Relaxed structures from a DFT study of a free-standing 0.76 nm diameter [100] nanowire of W (Im-3m); 9 atoms per repeat

They can include metastable forms, forms that only their symmetry keeps from distorting, and reference structures, such as a clean host or a free molecule. Many lattices were held, and may come from another functional.

A wire (9 W atoms), relaxed in PBEsol:
9
Lattice="3.1728 0 0 0 17.3 0 0 -8.65 14.9822" pbc="T F F"
W 1.586 4.325 5.283
W 0 2.282 5.448
W 0 6.368 5.448
W 1.586 2.117 7.491
W 0 4.325 7.491
W 1.586 6.533 7.491
W 0 2.282 9.534
W 0 6.368 9.534
W 1.586 4.325 9.699

A wire (9 W atoms), relaxed in r2SCAN:
9
Lattice="3.1728 0 0 0 17.3 0 0 -8.65 14.9822" pbc="T F F"
W 1.586 4.325 5.284
W 0 2.266 5.432
W 0 6.384 5.432
W 1.586 2.118 7.491
W 0 4.325 7.491
W 1.586 6.532 7.491
W 0 2.266 9.55
W 0 6.384 9.55
W 1.586 4.325 9.699
